Relaxed surfaces of ThSiO (Cmcm)

Miller indices refer to the conventional cell with roughly a = 4.0 Å, b = 13.6 Å, c = 4.0 Å. A slab's termination, or an adsorbate's site, needn't be the most stable one. Unless it was free, the lattice is the bulk crystal's, which may come from another functional.

A (021) slab (6 O, 6 Si and 6 Th atoms), relaxed in RPBE:
18
Lattice="4.037 0 0 2.0185 7.9145 0 0 0 24.8778" pbc="T T F"
Si 4.037 4.96 7.862
O 4.037 1.44 8.232
Th 2.018 2.581 8.823
Th 2.018 7.198 9.192
O 2.018 0.33 9.772
Si 4.037 4.885 10.177
Si 4.037 2.789 11.26
O 2.018 7.358 11.581
Th 2.018 0.555 12.262
Th 2.018 5.135 12.616
O 4.037 6.247 13.297
Si 4.037 2.901 13.618
Si 4.037 0.806 14.701
O 2.018 5.361 15.106
Th 4.037 6.407 15.686
Th 2.018 3.109 16.055
O 4.037 4.251 16.646
Si 4.037 0.73 17.016

A (021) slab with N added as an adsorbate (1 N, 12 O, 12 Si and 12 Th atoms), relaxed in RPBE with the first 24 atoms held:
37
Lattice="8.074 0 0 2.0185 7.9145 0 0 0 24.8778" pbc="T T F"
Si 4.037 4.96 6.612
Si 8.074 4.96 6.612
O 4.037 1.44 6.982
O 8.074 1.44 6.982
Th 2.018 2.581 7.573
Th 6.055 2.581 7.573
Th 2.018 7.198 7.942
Th 6.055 7.198 7.942
O 2.018 0.33 8.522
O 6.055 0.33 8.522
Si 4.037 4.885 8.927
Si 8.074 4.885 8.927
Si 4.037 2.789 10.01
Si 8.074 2.789 10.01
O 2.018 7.358 10.331
O 6.055 7.358 10.331
Th 2.018 0.555 11.012
Th 6.055 0.555 11.012
Th 2.018 5.135 11.366
Th 6.055 5.135 11.366
O 4.037 6.247 12.047
O 8.074 6.247 12.047
Si 4.037 2.901 12.368
Si 8.074 2.901 12.368
Si 8.083 0.784 13.446
Si 4.028 0.876 13.477
O 6.058 5.213 13.706
O 2.014 5.324 13.885
Th 4.128 6.386 14.517
Th 7.982 6.409 14.512
Th 6.077 3.1 14.809
Th 1.995 3.162 14.786
O 4.055 4.146 15.383
O 8.053 4.209 15.392
Si 8.079 0.74 15.765
N 6.048 6.963 15.786
Si 4.024 0.77 15.937

A (021) slab with N added as an adsorbate (1 N, 12 O, 12 Si and 12 Th atoms), relaxed in RPBE with the first 24 atoms held:
37
Lattice="8.074 0 0 2.0185 7.9145 0 0 0 24.8778" pbc="T T F"
Si 4.037 4.96 6.612
Si 8.074 4.96 6.612
O 4.037 1.44 6.982
O 8.074 1.44 6.982
Th 2.018 2.581 7.573
Th 6.055 2.581 7.573
Th 2.018 7.198 7.942
Th 6.055 7.198 7.942
O 2.018 0.33 8.522
O 6.055 0.33 8.522
Si 4.037 4.885 8.927
Si 8.074 4.885 8.927
Si 4.037 2.789 10.01
Si 8.074 2.789 10.01
O 2.018 7.358 10.331
O 6.055 7.358 10.331
Th 2.018 0.555 11.012
Th 6.055 0.555 11.012
Th 2.018 5.135 11.366
Th 6.055 5.135 11.366
O 4.037 6.247 12.047
O 8.074 6.247 12.047
Si 4.037 2.901 12.368
Si 8.074 2.901 12.368
Si 4.079 0.806 13.443
Si 8.028 0.81 13.445
O 2.002 5.333 13.849
O 6.071 5.335 13.851
Th 8.087 6.363 14.429
Th 4.027 6.459 14.446
Th 2.028 3.043 14.782
Th 6.036 3.154 14.807
O 4.057 4.214 15.394
O 8.052 4.236 15.408
Si 0.221 0.661 15.863
N 2.016 0.684 15.917
Si 3.81 0.658 15.861
